Relaxed crystal structures

SmVSb3 (Pbcm), relaxed in r2SCAN:
{"group": "Pbcm", "cell": {"a": 13.058, "b": 6.277, "c": 6.072}, "sites": [["Sm", "4d", 0.1893, 0.0052, 0.25], ["V", "4c", 0.5999, 0.25, 0], ["Sb", "4c", 0.9975, 0.25, 0], ["Sb", "4d", 0.2766, 0.4859, 0.25], ["Sb", "4d", 0.4357, 0.1077, 0.25]]}

SmVSb3 (Pbcm), no spin, relaxed in r2SCAN:
{"group": "Pbcm", "cell": {"a": 13.057, "b": 6.291, "c": 5.94}, "sites": [["Sm", "4d", 0.1884, 0.0032, 0.25], ["V", "4c", 0.5927, 0.25, 0], ["Sb", "4c", 0.9988, 0.25, 0], ["Sb", "4d", 0.2797, 0.501, 0.25], ["Sb", "4d", 0.4314, 0.1049, 0.25]]}

SmVSb3 (Pbcm), relaxed in PBEsol:
{"group": "Pbcm", "cell": {"a": 12.823, "b": 6.222, "c": 5.902}, "sites": [["Sm", "4d", 0.1894, 0.0019, 0.25], ["V", "4c", 0.5961, 0.25, 0], ["Sb", "4c", 0.9987, 0.25, 0], ["Sb", "4d", 0.277, 0.4954, 0.25], ["Sb", "4d", 0.4331, 0.1066, 0.25]]}

Ti3VMo (R3m), relaxed in r2SCAN:
{"group": "R3m", "cell": {"a": 4.499, "c": 13.855}, "sites": [["Mo", "3a", 0, 0, 0], ["Ti", "3a", 0, 0, 0.1891], ["Ti", "3a", 0, 0, 0.4041], ["Ti", "3a", 0, 0, 0.6104], ["V", "3a", 0, 0, 0.8165]]}
